Relaxed point defects in Sc2InSe (P63/mmc)

Each is one defect in a periodic cell, named by the atoms that it adds and removes. Nearby atoms may have rearranged, and its site needn't be the most stable one. Unless it was free, the lattice is the bulk crystal's, which may come from another functional.

One Sc vacancy (In14Sc27Se14), relaxed in r2SCAN:
55
Lattice="-7.3824 -6.3934 0 9.228 -3.1967 0 0 0 15.27" pbc="T T T"
Se -0.009 -6.385 0.017
Se 3.703 -6.39 0.017
Se -0.003 -0.012 0.017
Sc -0.006 -8.525 1.627
Sc -5.533 -5.332 1.627
Sc -1.857 -5.315 1.614
Sc 1.848 -5.323 1.627
Sc 5.553 -5.324 1.614
Sc -0.005 -2.147 1.614
Sc 3.691 -2.131 1.608
In 1.846 -7.459 3.819
In -1.867 -7.446 3.821
In -3.687 -4.251 3.826
In -0.012 -4.265 3.826
In 3.713 -4.251 3.821
In 7.391 -4.272 3.826
In 1.845 -1.09 3.821
Sc -0.001 -8.52 6.026
Sc -5.54 -5.331 6.026
Sc -1.832 -5.333 6.034
Sc 1.85 -5.329 6.026
Sc 5.525 -5.337 6.034
Sc -0.002 -2.117 6.034
Sc 3.691 -2.131 6.034
Se 1.844 -9.553 7.644
Se -3.684 -6.391 7.646
Se 0.033 -6.41 7.644
Se 3.66 -6.413 7.644
Se 1.84 -3.191 7.646
Se 5.535 -3.204 7.646
Se -1.846 -3.197 7.662
Sc -1.809 -7.469 9.245
Sc 3.664 -4.289 9.245
Sc 1.836 -1.029 9.245
Sc -3.725 -4.261 9.259
Sc 0.016 -4.293 9.259
Sc 7.401 -4.233 9.259
In 0.097 -8.458 11.405
In -1.828 -5.35 11.442
In 1.854 -5.445 11.405
In -5.643 -5.277 11.405
In 5.509 -5.332 11.442
In 0.01 -2.104 11.442
In 3.691 -2.131 11.443
Sc -1.827 -7.455 13.633
Sc -3.714 -4.27 13.622
Sc 0.018 -4.278 13.622
Sc 3.686 -4.28 13.633
Sc 7.387 -4.238 13.622
Sc 1.833 -1.052 13.633
Sc 1.846 -7.459 13.71
Se -1.846 -3.197 15.231
Se -3.691 -6.395 15.256
Se 1.847 -3.196 15.256
Se 5.535 -3.196 15.256
